Relaxed point defects in Hf3GeN2 (P63/mmc)

Each is one defect in a periodic cell, named by the atoms that it adds and removes. Nearby atoms may have rearranged, and its site needn't be the most stable one. Unless it was free, the lattice is the bulk crystal's, which may come from another functional.

One interstitial He atom (Ge6HeHf18N12), relaxed in r2SCAN with the lattice free:
37
Lattice="4.7766 2.7526 -0.01 -0.0053 5.5143 -0.0025 -0.0344 -0.0085 19.2841" pbc="T T T"
Hf 0.002 0.013 0.046
Hf 1.589 2.772 0.058
Hf 3.185 5.521 0.06
N 1.592 0.931 1.329
N 0.001 3.696 1.34
N 3.191 3.684 1.334
Hf 0.003 1.854 2.685
Hf 3.19 1.85 2.675
Hf 1.595 4.612 2.681
Ge 0.01 0.015 4.817
Ge 1.614 2.768 4.815
Ge 3.193 5.528 4.81
Hf 0.017 1.856 6.949
Hf 3.203 1.853 6.946
Hf 1.606 4.615 6.945
N 1.606 0.935 8.3
N 0.017 3.7 8.294
N 3.207 3.686 8.289
Hf 0.023 0.019 9.594
Hf 1.608 2.774 9.571
Hf 3.201 5.526 9.561
N 3.185 1.843 10.838
N 0.032 1.859 10.851
N 1.619 4.62 10.85
Hf 0.007 3.698 12.199
Hf 3.212 3.692 12.19
Hf 1.652 6.458 12.244
Ge 3.376 2.029 14.447
Ge 1.481 3.787 14.439
Ge 3.807 5.077 14.434
He 0.881 0.733 14.788
Hf 3.139 3.679 16.706
Hf 1.584 6.435 16.673
Hf 4.72 6.428 16.698
N -0.023 1.84 18.07
N 3.127 1.829 18.074
N 1.559 4.61 18.065

One N vacancy (Ge18Hf54N35), relaxed in r2SCAN:
107
Lattice="-9.545 0 0 4.7725 -8.2662 0 0 0 19.0448" pbc="T T T"
Hf -4.772 -8.265 0.002
Hf -6.362 -5.512 0.002
Hf -3.183 -5.512 0.002
Hf 0 -5.513 0.004
Hf -7.952 -2.754 0.004
Hf -1.593 -2.754 0.004
N -3.179 -7.35 1.286
N 0 -7.349 1.288
N 3.179 -7.35 1.286
N -4.772 -4.589 1.286
N -1.59 -4.592 1.287
N 1.59 -4.592 1.287
N -6.362 -1.836 1.288
N -3.183 -1.836 1.288
N 0 -1.838 1.287
Hf -4.772 -6.429 2.621
Hf -1.593 -6.429 2.63
Hf 1.593 -6.429 2.63
Hf -6.362 -3.676 2.63
Hf -3.183 -3.676 2.63
Hf 0 -3.674 2.628
Hf -7.956 -0.917 2.63
Hf -4.772 -0.918 2.627
Hf -1.589 -0.917 2.63
Ge -4.772 -8.255 4.771
Ge -6.354 -5.516 4.771
Ge -3.191 -5.516 4.771
Ge 0 -5.503 4.764
Ge -4.772 -2.756 4.772
Ge -1.584 -2.759 4.764
Ge 1.584 -2.759 4.764
Ge -6.364 0 4.772
Ge -3.181 0 4.772
Hf -4.772 -6.429 6.936
Hf -1.604 -6.431 6.904
Hf 1.604 -6.431 6.904
Hf -6.355 -3.684 6.904
Hf -3.19 -3.684 6.904
Hf 0 -3.674 6.9
Hf -7.959 -0.906 6.904
Hf -4.772 -0.918 6.905
Hf -1.586 -0.906 6.904
N -3.164 -7.358 8.221
N 3.164 -7.358 8.221
N 0 -7.349 8.241
N -4.772 -4.572 8.221
N -1.59 -4.592 8.235
N 1.59 -4.592 8.235
N -6.363 -1.837 8.241
N -3.182 -1.837 8.241
N 0 -1.838 8.235
Hf -1.604 -8.259 9.533
Hf 1.604 -8.259 9.533
Hf -3.17 -5.504 9.51
Hf 0 -5.515 9.532
Hf 3.17 -5.504 9.51
Hf -7.951 -2.753 9.532
Hf -4.772 -2.77 9.533
Hf -1.594 -2.753 9.532
Hf 0 -0.013 9.51
N -1.564 -6.437 10.812
N 1.564 -6.437 10.812
N 0 -3.674 10.807
N -6.37 -3.647 10.812
N -3.175 -3.647 10.812
N -7.934 -0.937 10.812
N -4.772 -0.918 10.804
N -1.611 -0.937 10.812
Hf -3.17 -7.355 12.127
Hf 3.17 -7.355 12.127
Hf 0 -7.344 12.144
Hf -4.772 -4.579 12.127
Hf -1.6 -4.598 12.139
Hf 1.6 -4.598 12.139
Hf -6.367 -1.839 12.144
Hf -3.178 -1.839 12.144
Hf 0 -1.826 12.139
Ge -1.616 -8.252 14.269
Ge 1.616 -8.252 14.269
Ge -4.772 -8.243 14.284
Ge -6.343 -5.523 14.284
Ge -3.202 -5.523 14.284
Ge 0 -5.502 14.277
Ge -4.772 -2.785 14.269
Ge -1.583 -2.76 14.277
Ge 1.583 -2.76 14.277
Hf -3.181 -7.348 16.432
Hf 0 -7.349 16.414
Hf 3.181 -7.348 16.432
Hf -4.772 -4.592 16.432
Hf -1.592 -4.593 16.425
Hf 1.592 -4.593 16.425
Hf -6.362 -1.836 16.414
Hf -3.183 -1.836 16.414
Hf 0 -1.836 16.425
N -4.772 -6.429 17.761
N -1.586 -6.427 17.763
N 1.586 -6.427 17.763
N -6.367 -3.671 17.763
N -3.178 -3.671 17.763
N 0 -3.674 17.765
N -7.954 -0.923 17.763
N -4.772 -0.918 17.761
N -1.591 -0.923 17.763
Hf -1.592 -8.265 19.042
Hf 1.592 -8.265 19.042
Hf -4.772 -2.757 19.042
